Relaxed crystal structures

Ga3SbSe3 (R3m), relaxed in r2SCAN+rVV10:
{"group": "R3m", "cell": {"a": 8.059, "c": 9.527}, "sites": [["Ga", "9b", 0.162, 0.838, 0.333], ["Sb", "3a", 0, 0, 0.199], ["Se", "9b", 0.8367, 0.1633, 0.9263]]}

Ga2AlSbSe3 (Cm), relaxed in r2SCAN+rVV10:
{"group": "Cm", "cell": {"a": 7.9, "b": 8.073, "c": 5.609, "beta": 91.78}, "sites": [["Al", "2a", 0.495, 0, 0.009], ["Ga", "4b", 0.2458, 0.2413, 0.5004], ["Sb", "2a", 0.1968, 0, 0.2034], ["Se", "2a", 0.7531, 0, 0.2605], ["Se", "4b", 0.0015, 0.2459, 0.7714]]}

Ga3SbSeS2 (Cm), relaxed in r2SCAN+rVV10:
{"group": "Cm", "cell": {"a": 7.688, "b": 8.046, "c": 5.424, "beta": 92.48}, "sites": [["Ga", "2a", 0.495, 0, 0.009], ["Ga", "4b", 0.2506, 0.2415, 0.5105], ["Sb", "2a", 0.1925, 0, 0.2001], ["Se", "2a", 0.7666, 0, 0.2652], ["S", "4b", 0.0088, 0.2589, 0.7652]]}

OsSbSe (Pbca), relaxed in r2SCAN+rVV10:
{"group": "Pbca", "cell": {"a": 6.317, "b": 6.323, "c": 11.8}, "sites": [["Os", "8c", 1.0043, 0.1121, 0.3921], ["Sb", "8c", 0.1291, -0.0087, 0.182], ["Se", "8c", 0.3643, 0.2515, 0.4297]]}

OsSbSe (P21), relaxed in r2SCAN+rVV10:
{"group": "P2_1", "cell": {"a": 6.393, "b": 6.33, "c": 6.488, "beta": 113.66}, "sites": [["Os", "2a", 0.2841, -0.0011, 0.0359], ["Os", "2a", 0.7334, 0, 0.4469], ["Sb", "2a", 0.1461, 0.6351, 0.1288], ["Sb", "2a", 0.6552, 0.6398, 0.5731], ["Se", "2a", 0.3447, 0.3671, 0.9328], ["Se", "2a", 0.8505, 0.3746, 0.3714]]}
